Relaxed structures from a DFT study of Mg in place of Al paired with a vacancy of N at the 180° domain wall on (10-10) in wurtzite AlN

They can include metastable forms and reference structures, such as a clean host or a free molecule. Learned potentials proposed many of the starting structures, and made any amorphous part.

The defect with the wall at one place (Al107MgN107, charge +2), relaxed in r2SCAN+rVV10:
215
Lattice="9.9454 0 0 0 9.3111 0 -0.0006 1.5534 24.2525" pbc="T T T"
N 2.705 2.242 0.946
N 2.705 8.45 0.946
Al 4.624 2.242 0.964
N 7.678 2.242 0.951
Al 9.598 2.242 0.968
N 2.704 5.346 0.952
Al 4.623 5.346 0.969
N 7.678 5.346 0.962
Al 9.599 5.346 0.976
Al 9.598 8.45 0.969
Al 4.624 8.45 0.964
N 7.678 8.45 0.952
N 0.238 0.691 1.818
Al 2.124 0.691 1.815
N 5.209 0.691 1.816
Al 7.095 0.691 1.819
N 0.238 3.792 1.821
Al 2.124 3.793 1.817
N 5.209 3.793 1.817
Al 7.094 3.792 1.822
N 0.238 6.899 1.821
Al 2.124 6.899 1.818
N 5.209 6.899 1.817
Al 7.094 6.9 1.822
N 2.717 0.691 3.604
Al 4.612 0.691 3.616
N 7.69 0.691 3.606
Al 9.585 0.691 3.617
N 2.717 3.793 3.606
Al 4.612 3.793 3.617
N 7.69 3.793 3.608
Al 9.585 3.793 3.619
N 2.717 6.899 3.606
Al 4.612 6.899 3.617
N 7.69 6.899 3.609
Al 9.585 6.899 3.619
N 0.231 2.242 4.499
Al 2.126 2.242 4.492
N 5.204 2.242 4.498
Al 7.098 2.242 4.494
N 0.231 5.346 4.497
Al 2.126 5.346 4.49
N 5.204 5.346 4.496
Al 7.098 5.345 4.491
N 0.231 8.451 4.497
Al 2.126 8.451 4.49
N 5.204 8.451 4.496
Al 7.098 8.451 4.492
N 2.724 2.242 6.285
Al 4.61 2.242 6.292
N 7.697 2.242 6.287
Al 9.583 2.242 6.292
N 2.724 5.345 6.284
Al 4.609 5.345 6.29
N 7.697 5.345 6.285
Al 9.583 5.346 6.29
N 2.724 8.451 6.284
Al 4.609 8.451 6.29
N 7.697 8.452 6.285
Al 9.583 8.451 6.29
Al 2.139 0.691 7.142
Al 7.111 0.691 7.142
Al 2.139 3.794 7.141
Al 7.111 3.794 7.141
N 0.221 6.898 7.148
Al 2.14 6.898 7.137
N 5.19 6.898 7.149
Al 7.109 6.898 7.134
N 0.22 0.691 7.154
N 5.192 0.691 7.155
N 0.22 3.795 7.154
N 5.192 3.794 7.155
Al 0.32 0.69 9.019
N 2.237 0.691 9.028
Al 5.289 0.69 9.021
N 7.208 0.691 9.029
Al 0.32 3.795 9.019
N 2.237 3.794 9.027
Al 5.289 3.795 9.021
N 7.208 3.795 9.029
Al 0.32 6.898 9.011
N 2.237 6.898 9.021
Al 5.288 6.898 9.015
N 7.206 6.898 9.015
Al 2.823 2.243 9.871
N 4.71 2.243 9.9
Al 7.798 2.243 9.863
N 9.681 2.243 9.895
Al 2.822 5.349 9.867
N 4.707 5.348 9.895
N 9.68 5.35 9.89
Al 7.795 5.354 9.857
Al 2.822 8.448 9.867
N 4.707 8.448 9.895
Al 7.795 8.443 9.857
N 9.68 8.447 9.89
Al 0.343 2.243 11.668
N 2.236 2.243 11.688
Al 5.309 2.243 11.675
N 7.212 2.243 11.692
Al 0.346 5.357 11.661
N 2.237 5.352 11.68
Al 5.304 5.354 11.67
N 7.198 5.365 11.669
Al 0.346 8.44 11.661
N 2.237 8.445 11.68
Al 5.304 8.443 11.67
N 7.198 8.432 11.669
Al 2.831 3.803 12.544
Al 7.801 3.829 12.498
Al 2.831 9.994 12.544
Al 7.801 9.968 12.498
N 4.728 3.798 12.578
N 9.691 3.807 12.56
Al 2.827 6.899 12.564
N 4.724 6.898 12.588
Al 7.8 6.898 12.561
N 9.697 6.898 12.58
N 4.728 9.999 12.578
N 9.691 9.99 12.56
Al 0.363 3.825 14.329
Al 0.363 9.972 14.329
N 2.247 3.811 14.357
Al 5.307 3.806 14.355
N 7.207 3.819 14.35
Al 0.352 6.899 14.354
N 2.246 6.899 14.374
Al 5.317 6.899 14.363
N 7.218 6.899 14.379
N 2.247 9.986 14.357
Al 5.307 9.991 14.354
N 7.207 9.978 14.35
Al 7.946 2.243 14.833
Al 2.812 2.243 15.17
N 4.743 2.243 15.235
N 9.708 2.243 15.156
N 4.736 5.344 15.277
N 9.709 5.349 15.271
Al 2.838 5.355 15.259
Al 7.824 5.354 15.25
Al 2.838 8.443 15.259
Al 7.824 8.443 15.25
N 9.709 8.449 15.271
N 4.736 8.453 15.277
Mg 0.416 2.243 17.061
N 2.557 2.243 17.066
Al 4.599 2.243 17.067
Al 5.303 5.349 17.061
N 7.207 5.346 17.053
Al 0.362 5.372 17.055
N 2.248 5.361 17.062
Al 0.362 8.425 17.055
N 2.248 8.436 17.062
Al 5.303 8.448 17.061
N 7.207 8.451 17.053
N 4.739 3.826 17.992
Al 2.808 3.871 18.022
N 9.707 3.884 18.029
Al 2.841 6.899 17.979
N 4.74 6.899 17.967
Al 7.803 6.899 17.966
N 9.689 6.899 17.967
Al 2.808 9.927 18.022
N 9.707 9.914 18.029
N 4.739 9.971 17.992
Al 7.939 4.122 18.176
Al 7.939 9.676 18.176
Al 0.356 3.804 19.822
N 2.242 3.802 19.786
Al 5.299 3.796 19.791
N 7.203 3.797 19.793
Al 0.339 6.899 19.782
N 2.24 6.899 19.76
Al 5.305 6.899 19.778
N 7.218 6.899 19.755
Al 0.356 9.993 19.822
N 2.242 9.996 19.786
Al 5.299 10.002 19.791
N 7.203 10.001 19.793
Al 2.833 2.244 20.684
N 4.727 2.244 20.66
Al 7.819 2.244 20.695
N 9.7 2.244 20.672
Al 2.832 5.36 20.689
N 4.727 5.351 20.666
Al 7.805 5.376 20.73
N 9.689 5.357 20.684
Al 2.832 8.438 20.689
N 4.727 8.447 20.666
Al 7.804 8.423 20.73
N 9.689 8.441 20.684
Al 0.339 2.244 22.494
N 2.224 2.244 22.454
Al 5.307 2.244 22.484
N 7.196 2.244 22.453
Al 5.3 5.349 22.488
Al 0.339 5.352 22.498
N 2.223 5.35 22.458
N 7.187 5.351 22.474
Al 0.339 8.446 22.498
N 2.223 8.448 22.458
Al 5.3 8.449 22.488
N 7.187 8.447 22.474
Al 2.804 3.795 23.337
N 4.722 3.794 23.325
Al 7.776 3.793 23.345
N 9.694 3.796 23.329
Al 2.803 6.899 23.344
N 4.72 6.899 23.331
N 9.691 6.899 23.34
Al 2.804 10.003 23.337
N 4.722 10.004 23.325
Al 7.776 10.005 23.346
N 9.694 10.002 23.33
Al 7.774 6.899 23.361

The defect with the wall at one place (Al107MgN107, charge +2), relaxed in r2SCAN+rVV10:
215
Lattice="9.9454 0 0 0 9.3111 0 -0.0006 1.5534 24.2525" pbc="T T T"
N 2.734 2.242 0.935
Al 4.649 2.242 0.929
N 7.705 2.242 0.923
Al 9.625 2.242 0.917
N 2.732 5.346 0.939
Al 4.648 5.346 0.932
N 7.705 5.345 0.937
Al 9.625 5.344 0.927
N 2.732 8.449 0.938
Al 4.648 8.449 0.931
N 7.705 8.45 0.937
Al 9.625 8.45 0.927
N 0.262 0.695 1.796
Al 2.147 0.692 1.78
N 5.233 0.69 1.809
Al 7.118 0.697 1.765
N 0.262 3.789 1.796
Al 2.147 3.792 1.78
N 5.233 3.794 1.809
Al 7.118 3.787 1.766
N 0.259 6.897 1.802
Al 2.145 6.897 1.782
N 5.233 6.897 1.813
Al 7.117 6.898 1.772
N 2.735 0.693 3.595
Al 4.623 0.696 3.582
N 7.712 0.709 3.578
Al 9.609 0.702 3.569
N 2.735 3.791 3.595
Al 4.623 3.788 3.582
N 7.712 3.776 3.578
Al 9.609 3.782 3.569
N 2.731 6.898 3.6
Al 4.621 6.898 3.584
N 7.704 6.898 3.6
Al 9.609 6.898 3.578
Al 7.118 5.314 4.409
Al 7.118 8.481 4.409
N 0.244 2.242 4.491
Al 2.141 2.242 4.475
N 5.218 2.242 4.495
Al 7.114 2.242 4.47
N 0.239 5.331 4.462
Al 2.134 5.34 4.462
N 5.226 5.347 4.498
N 5.226 8.448 4.498
N 0.239 8.465 4.462
Al 2.134 8.455 4.462
Al 9.619 5.34 6.243
Al 9.619 8.456 6.243
N 2.72 2.242 6.287
Al 4.612 2.242 6.265
N 7.696 2.242 6.285
Al 9.599 2.242 6.269
N 2.724 5.335 6.276
Al 4.592 5.309 6.259
N 7.702 5.324 6.262
N 2.724 8.461 6.276
Al 4.592 8.487 6.259
N 7.702 8.471 6.262
Al 6.973 6.898 6.75
N 0.255 6.898 7.036
Al 2.131 6.898 7.124
N 0.226 0.688 7.182
Al 2.124 0.695 7.173
N 5.209 0.693 7.184
Al 7.095 0.7 7.157
N 0.226 3.796 7.182
Al 2.124 3.789 7.173
N 5.209 3.791 7.184
Al 7.095 3.784 7.157
N 5.203 6.898 7.19
N 2.725 0.7 8.974
Al 4.593 0.715 8.953
N 7.698 0.687 8.962
Al 9.622 0.696 8.981
N 2.724 3.785 8.974
Al 4.593 3.77 8.953
N 7.698 3.798 8.962
Al 9.622 3.788 8.981
Mg 0.015 6.898 8.971
N 2.667 6.898 8.975
Al 4.576 6.898 8.974
N 0.223 2.243 9.877
Al 2.119 2.243 9.886
N 5.228 2.243 9.874
Al 7.12 2.243 9.877
Al 2.133 5.307 9.908
N 5.201 5.355 9.875
N 5.201 8.441 9.875
Al 2.133 8.489 9.908
N 0.256 5.232 9.954
N 0.256 8.563 9.954
Al 6.979 5.025 10.082
Al 6.979 8.771 10.082
N 2.724 2.243 11.668
Al 4.619 2.243 11.685
N 7.699 2.243 11.664
Al 9.617 2.243 11.69
N 2.727 5.344 11.685
N 7.704 5.346 11.698
Al 9.627 5.33 11.706
Al 4.597 5.352 11.727
Al 4.597 8.444 11.727
N 2.727 8.453 11.685
N 7.704 8.45 11.698
Al 9.627 8.466 11.706
N 0.238 3.782 12.6
Al 2.131 3.786 12.59
N 5.226 3.795 12.563
Al 7.115 3.766 12.635
N 0.235 6.898 12.576
Al 2.128 6.898 12.588
N 5.216 6.898 12.575
Al 7.1 6.898 12.607
N 0.238 10.014 12.6
Al 2.131 10.01 12.59
N 5.226 10.002 12.563
Al 7.115 10.031 12.635
N 2.746 3.793 14.362
Al 4.628 3.793 14.395
N 7.722 3.791 14.382
Al 9.613 3.79 14.407
N 2.742 6.898 14.36
Al 4.626 6.898 14.402
N 7.717 6.898 14.363
Al 9.607 6.898 14.394
N 2.746 10.004 14.362
Al 4.628 10.003 14.395
N 7.722 10.005 14.382
Al 9.613 10.007 14.407
Al 2.163 2.243 15.25
N 5.222 2.243 15.232
N 0.243 5.348 15.239
Al 2.161 5.346 15.244
N 5.22 5.345 15.232
N 0.243 8.449 15.239
Al 2.161 8.451 15.244
N 5.22 8.451 15.232
N 0.246 2.243 15.252
Al 7.138 2.243 15.267
Al 7.137 5.349 15.254
Al 7.137 8.447 15.254
Al 0.348 2.243 17.136
N 2.268 2.243 17.112
Al 5.311 2.243 17.129
N 7.231 2.243 17.12
Al 0.344 5.347 17.128
N 2.264 5.346 17.107
Al 5.314 5.346 17.127
N 7.234 5.347 17.112
Al 0.345 8.45 17.128
N 7.234 8.45 17.111
N 2.264 8.451 17.107
Al 5.314 8.451 17.126
Al 2.845 3.796 17.978
N 4.73 3.796 17.979
Al 7.818 3.796 17.982
N 9.704 3.796 17.981
Al 2.844 6.899 17.976
N 4.73 6.899 17.977
Al 7.818 6.899 17.98
N 9.703 6.899 17.979
Al 2.845 10.001 17.978
N 4.73 10.001 17.979
Al 7.818 10.001 17.982
N 9.704 10.001 17.981
Al 0.356 3.796 19.779
N 2.251 3.795 19.767
Al 5.328 3.795 19.779
N 7.223 3.796 19.769
Al 0.356 6.899 19.778
N 2.251 6.899 19.766
Al 5.328 6.899 19.777
N 7.222 6.899 19.767
Al 0.356 10.001 19.779
N 2.25 10.002 19.767
Al 5.328 10.002 19.779
N 7.223 10.001 19.768
Al 2.842 2.243 20.652
N 4.736 2.243 20.658
Al 7.814 2.242 20.652
N 9.709 2.243 20.657
Al 2.842 5.348 20.653
N 4.736 5.347 20.658
Al 7.815 5.348 20.652
N 9.709 5.348 20.657
Al 7.814 8.45 20.654
N 9.709 8.45 20.659
Al 2.842 8.45 20.654
N 4.736 8.45 20.659
N 2.244 2.243 22.447
N 7.215 2.242 22.445
N 2.244 5.348 22.447
N 7.215 5.349 22.445
N 2.244 8.45 22.448
N 7.216 8.45 22.448
Al 0.359 2.242 22.45
Al 5.33 2.243 22.453
Al 0.359 5.348 22.45
Al 5.33 5.348 22.453
Al 0.358 8.45 22.453
Al 5.33 8.45 22.454
Al 2.829 3.795 23.302
N 4.749 3.795 23.316
Al 7.802 3.795 23.294
N 9.72 3.795 23.306
Al 2.828 6.899 23.305
N 4.748 6.899 23.318
Al 7.802 6.899 23.302
N 9.72 6.899 23.314
Al 2.828 10.002 23.305
N 4.748 10.002 23.318
Al 7.802 10.002 23.302
N 9.72 10.003 23.314

The defect with the wall at one place (Al107MgN107, charge +2), relaxed in r2SCAN+rVV10:
215
Lattice="9.9454 0 0 0 9.3111 0 -0.0006 1.5534 24.2525" pbc="T T T"
N 2.713 2.241 0.938
Al 4.631 2.241 0.939
N 7.686 2.24 0.94
Al 9.605 2.241 0.938
N 2.713 5.347 0.938
Al 4.631 5.347 0.939
N 7.686 5.348 0.94
Al 9.605 5.347 0.938
N 2.713 8.449 0.94
Al 4.631 8.449 0.941
N 7.686 8.449 0.943
Al 9.605 8.449 0.941
N 0.243 0.69 1.808
Al 2.129 0.69 1.789
N 5.216 0.69 1.81
Al 7.101 0.689 1.792
N 0.244 3.794 1.802
Al 2.129 3.794 1.785
N 5.216 3.794 1.804
Al 7.101 3.794 1.783
N 0.243 6.898 1.808
Al 2.129 6.897 1.789
N 5.216 6.898 1.81
Al 7.101 6.898 1.792
N 2.722 0.69 3.596
Al 4.616 0.691 3.592
N 7.694 0.69 3.602
Al 9.59 0.692 3.59
N 2.722 3.794 3.588
Al 4.615 3.794 3.586
N 7.696 3.794 3.586
Al 9.59 3.794 3.583
N 2.722 6.898 3.596
Al 4.616 6.897 3.593
N 7.694 6.899 3.603
Al 9.59 6.896 3.59
N 0.234 2.246 4.482
Al 2.128 2.246 4.46
N 5.207 2.245 4.488
Al 7.1 2.25 4.456
N 0.234 5.343 4.482
Al 2.128 5.342 4.46
N 5.207 5.343 4.488
Al 7.1 5.338 4.456
N 0.23 8.45 4.487
Al 2.126 8.45 4.461
N 5.212 8.45 4.494
Al 7.104 8.45 4.469
Al 9.588 2.249 6.262
N 2.725 2.251 6.266
Al 4.605 2.253 6.266
N 7.699 2.254 6.265
N 2.725 5.337 6.266
Al 4.605 5.335 6.266
N 7.699 5.334 6.265
Al 9.588 5.339 6.262
N 2.722 8.45 6.272
Al 4.602 8.45 6.267
N 7.699 8.45 6.312
Al 9.599 8.45 6.269
N 0.228 0.702 7.132
Al 2.145 0.7 7.101
N 5.178 0.696 7.145
Al 7.074 0.723 7.075
Al 2.14 3.794 7.125
Al 7.113 3.794 7.129
N 0.228 6.887 7.132
Al 2.145 6.888 7.101
N 5.178 6.893 7.145
Al 7.074 6.866 7.075
N 0.22 3.794 7.152
N 5.196 3.794 7.158
Al 0.36 0.726 8.989
N 2.258 0.71 9.002
Al 5.283 0.702 9.009
N 7.198 0.72 9
Al 0.332 3.794 9.012
N 2.248 3.794 9.02
Al 5.298 3.794 9.02
N 7.22 3.794 9.03
Al 0.36 6.863 8.989
N 2.258 6.879 9.002
Al 5.283 6.887 9.009
N 7.198 6.869 9
Al 7.961 8.45 9.355
Al 2.815 8.45 9.78
N 9.696 8.45 9.763
N 4.724 2.241 9.907
Al 7.82 2.249 9.868
N 9.697 2.243 9.902
Al 2.837 2.253 9.877
Al 2.837 5.336 9.877
N 4.724 5.348 9.907
Al 7.82 5.34 9.868
N 9.697 5.345 9.902
N 4.724 8.45 9.856
Al 5.303 2.244 11.691
N 7.204 2.243 11.678
Al 0.361 2.268 11.686
N 2.244 2.258 11.686
Al 0.361 5.321 11.686
N 2.244 5.331 11.686
Al 5.303 5.345 11.691
N 7.204 5.347 11.678
Mg 0.408 8.45 11.678
N 2.552 8.45 11.687
Al 4.586 8.45 11.691
Al 2.838 3.795 12.603
N 4.738 3.795 12.593
Al 7.799 3.795 12.59
N 9.687 3.795 12.593
Al 2.802 6.822 12.644
N 4.736 6.868 12.615
N 4.736 10.032 12.615
Al 2.802 10.078 12.644
N 9.705 6.812 12.651
N 9.705 10.088 12.651
Al 7.936 1.015 12.796
Al 7.936 6.574 12.796
Al 0.342 3.795 14.406
N 2.241 3.795 14.385
Al 5.308 3.795 14.402
N 7.219 3.795 14.38
Al 0.358 6.89 14.443
N 2.243 6.892 14.41
Al 5.302 6.898 14.413
N 7.204 6.898 14.415
Al 0.358 10.01 14.443
N 2.243 10.009 14.41
Al 5.302 10.002 14.413
N 7.204 10.003 14.415
N 4.73 2.246 15.29
Al 2.831 2.255 15.318
N 9.692 2.252 15.308
Al 2.831 5.335 15.318
N 4.73 5.344 15.29
N 9.692 5.338 15.308
Al 2.832 8.45 15.314
N 4.729 8.45 15.285
Al 7.818 8.45 15.324
N 9.702 8.45 15.296
Al 7.804 2.271 15.357
Al 7.804 5.319 15.357
Al 0.342 2.248 17.114
N 2.236 2.246 17.086
Al 5.302 2.245 17.105
N 7.2 2.247 17.101
Al 0.342 5.342 17.114
N 2.236 5.344 17.086
Al 5.302 5.345 17.106
N 7.2 5.343 17.101
Al 0.342 8.45 17.11
N 2.237 8.45 17.082
Al 5.309 8.45 17.101
N 7.208 8.45 17.082
Al 2.823 3.795 18
N 4.717 3.795 17.98
Al 7.796 3.795 18.015
N 9.689 3.795 17.988
Al 2.824 6.899 17.993
N 4.72 6.9 17.975
Al 7.797 6.901 18.001
N 9.692 6.898 17.979
Al 2.824 10.002 17.993
N 4.719 10.001 17.975
Al 7.797 10 18.001
N 9.692 10.003 17.979
Al 0.333 3.795 19.791
N 2.23 3.795 19.773
Al 5.303 3.795 19.787
N 7.2 3.795 19.781
Al 0.333 6.899 19.785
N 2.23 6.899 19.768
Al 5.304 6.899 19.782
N 7.202 6.9 19.772
Al 0.333 10.003 19.785
N 2.23 10.003 19.768
Al 5.304 10.002 19.782
N 7.202 10.002 19.772
Al 2.822 2.242 20.667
N 4.715 2.242 20.661
Al 7.795 2.241 20.671
N 9.688 2.242 20.664
Al 2.822 5.348 20.667
N 4.716 5.348 20.661
Al 7.795 5.349 20.672
N 9.688 5.348 20.664
Al 2.822 8.451 20.665
N 4.716 8.451 20.66
Al 7.795 8.451 20.669
N 9.689 8.451 20.662
N 2.222 8.451 22.449
Al 0.336 2.242 22.465
N 2.222 2.243 22.45
Al 5.308 2.242 22.464
N 7.194 2.242 22.453
Al 0.336 5.348 22.465
N 2.222 5.348 22.45
Al 5.308 5.348 22.464
N 7.194 5.348 22.454
Al 0.336 8.451 22.464
Al 5.308 8.451 22.463
N 7.194 8.451 22.451
Al 2.808 3.795 23.314
N 4.726 3.795 23.317
Al 7.779 3.794 23.316
N 9.698 3.795 23.317
Al 2.808 6.9 23.314
N 4.726 6.9 23.318
Al 7.78 6.901 23.316
N 9.698 6.9 23.318
Al 2.808 10.002 23.315
N 4.726 10.002 23.319
Al 7.78 10.002 23.318
N 9.698 10.002 23.32

The defect with the wall at one place (Al107MgN107, charge +2), relaxed in r2SCAN+rVV10:
215
Lattice="9.9454 0 0 0 9.3111 0 -0.0006 1.5534 24.2525" pbc="T T T"
N 2.72 2.241 0.939
Al 4.638 2.241 0.938
N 7.693 2.24 0.939
Al 9.612 2.241 0.937
N 2.72 5.346 0.939
Al 4.638 5.346 0.938
N 7.693 5.347 0.939
Al 9.612 5.346 0.937
N 2.72 8.449 0.94
Al 4.638 8.449 0.939
N 7.693 8.449 0.941
Al 9.612 8.449 0.939
N 0.252 0.69 1.806
Al 2.138 0.69 1.791
N 5.225 0.69 1.808
Al 7.111 0.69 1.79
N 0.253 3.793 1.801
Al 2.139 3.793 1.789
N 5.224 3.793 1.806
Al 7.11 3.793 1.785
N 0.252 6.897 1.806
Al 2.138 6.897 1.792
N 5.225 6.897 1.808
Al 7.111 6.897 1.79
N 2.734 0.69 3.597
Al 4.626 0.69 3.589
N 7.707 0.691 3.597
Al 9.602 0.691 3.588
N 2.735 3.794 3.594
Al 4.627 3.794 3.588
N 7.708 3.794 3.586
Al 9.602 3.794 3.581
N 2.734 6.897 3.597
Al 4.626 6.897 3.589
N 7.707 6.897 3.597
Al 9.602 6.896 3.588
N 0.25 2.245 4.481
Al 2.146 2.243 4.47
N 5.222 2.242 4.49
Al 7.118 2.248 4.459
N 0.25 5.342 4.481
Al 2.146 5.344 4.47
N 5.222 5.346 4.49
Al 7.118 5.34 4.459
N 0.247 8.449 4.485
Al 2.144 8.449 4.471
N 5.222 8.449 4.492
Al 7.118 8.449 4.464
N 2.736 2.244 6.278
Al 4.629 2.247 6.263
N 7.712 2.258 6.266
Al 9.612 2.251 6.256
N 2.736 5.344 6.279
Al 4.629 5.34 6.263
N 7.712 5.33 6.266
Al 9.612 5.337 6.256
N 2.734 8.449 6.282
Al 4.627 8.449 6.263
N 7.708 8.449 6.284
Al 9.614 8.449 6.263
Al 2.135 0.695 7.141
Al 7.121 0.717 7.098
Al 2.135 6.893 7.141
Al 7.121 6.871 7.098
N 0.243 0.701 7.157
N 5.231 0.686 7.18
N 0.247 3.794 7.175
Al 2.141 3.794 7.153
N 5.219 3.794 7.18
Al 7.112 3.794 7.151
N 0.243 6.886 7.157
N 5.231 6.901 7.18
Al 4.611 0.731 8.943
N 7.714 0.707 8.947
Al 9.626 0.686 8.948
Al 4.611 6.857 8.943
N 7.714 6.881 8.947
Al 9.626 6.902 8.948
N 2.747 0.697 8.954
N 2.734 3.794 8.966
Al 4.617 3.794 8.959
N 7.708 3.794 8.966
Al 9.6 3.794 8.956
N 2.747 6.891 8.954
Al 7.01 8.45 9.47
N 0.224 2.241 9.84
Al 2.144 2.245 9.818
N 5.207 2.245 9.842
Al 7.116 2.251 9.813
N 0.224 5.346 9.84
Al 2.144 5.343 9.818
N 5.207 5.343 9.842
Al 7.116 5.337 9.813
N 0.269 8.449 9.754
Al 2.132 8.45 9.773
N 5.233 8.45 9.885
N 2.576 8.45 11.645
Al 4.567 8.45 11.623
Al 5.272 2.243 11.712
N 7.196 2.246 11.705
Al 0.337 2.265 11.708
N 2.243 2.255 11.708
Al 0.337 5.323 11.708
N 2.243 5.333 11.708
Al 5.272 5.345 11.712
N 7.196 5.342 11.705
Mg 0.357 8.45 11.739
Al 2.826 3.794 12.594
N 4.716 3.794 12.59
Al 7.795 3.794 12.584
N 9.671 3.794 12.594
Al 2.805 6.828 12.629
N 4.721 6.881 12.598
N 4.721 10.018 12.598
Al 2.805 10.071 12.629
N 9.675 6.807 12.663
N 9.674 10.092 12.663
Al 7.911 1.016 12.805
Al 7.911 6.572 12.805
Al 0.333 3.794 14.409
N 2.229 3.794 14.382
Al 5.297 3.794 14.4
N 7.208 3.795 14.378
N 2.23 6.896 14.398
Al 5.284 6.903 14.402
N 7.186 6.899 14.423
N 2.23 10.004 14.398
Al 5.284 9.997 14.402
N 7.186 10.001 14.423
Al 0.346 6.888 14.45
Al 0.346 10.012 14.45
N 4.718 2.243 15.282
Al 2.819 2.253 15.309
N 9.68 2.252 15.309
Al 2.819 5.336 15.309
N 4.718 5.346 15.282
N 9.68 5.336 15.309
Al 2.819 8.45 15.309
N 4.715 8.45 15.282
Al 7.804 8.45 15.328
N 9.69 8.45 15.297
Al 7.79 2.272 15.357
Al 7.79 5.317 15.358
Al 0.334 2.248 17.114
N 2.228 2.244 17.081
Al 5.292 2.243 17.1
N 7.191 2.247 17.102
Al 0.334 5.342 17.114
N 2.228 5.345 17.081
Al 5.292 5.346 17.1
N 7.191 5.343 17.102
Al 0.333 8.45 17.111
N 2.227 8.45 17.079
Al 5.3 8.45 17.098
N 7.199 8.45 17.085
Al 2.816 3.795 17.994
N 4.71 3.795 17.975
Al 7.788 3.795 18.015
N 9.683 3.795 17.988
Al 2.817 6.899 17.99
N 4.712 6.9 17.972
Al 7.789 6.9 18.001
N 9.684 6.897 17.979
Al 2.817 10.002 17.99
N 4.712 10.001 17.972
Al 7.789 10 18.001
N 9.684 10.003 17.978
Al 0.33 3.795 19.79
N 2.227 3.795 19.77
Al 5.299 3.795 19.783
N 7.196 3.795 19.781
Al 0.33 6.898 19.785
N 2.227 6.899 19.766
Al 5.3 6.899 19.78
N 7.198 6.899 19.772
Al 0.33 10.002 19.784
N 2.227 10.002 19.766
Al 5.3 10.002 19.78
N 7.198 10.002 19.772
Al 2.821 2.242 20.665
N 4.713 2.242 20.659
Al 7.793 2.241 20.671
N 9.686 2.242 20.663
Al 2.821 5.347 20.665
N 4.714 5.348 20.659
Al 7.793 5.348 20.671
N 9.686 5.348 20.663
Al 2.821 8.45 20.664
N 4.714 8.45 20.658
Al 7.793 8.45 20.668
N 9.687 8.45 20.66
N 2.224 2.243 22.449
N 2.224 5.347 22.45
N 2.224 8.451 22.448
Al 0.338 2.242 22.464
Al 5.31 2.242 22.462
N 7.196 2.242 22.453
Al 0.338 5.347 22.464
Al 5.31 5.347 22.462
N 7.196 5.348 22.453
Al 0.338 8.451 22.462
Al 5.31 8.451 22.461
N 7.196 8.451 22.451
Al 2.811 3.795 23.314
N 4.729 3.795 23.316
Al 7.783 3.794 23.315
N 9.702 3.795 23.316
Al 2.811 6.899 23.315
N 4.729 6.899 23.316
Al 7.783 6.9 23.316
N 9.702 6.899 23.316
Al 2.81 10.002 23.315
N 4.729 10.002 23.317
Al 7.783 10.002 23.317
N 9.702 10.002 23.317
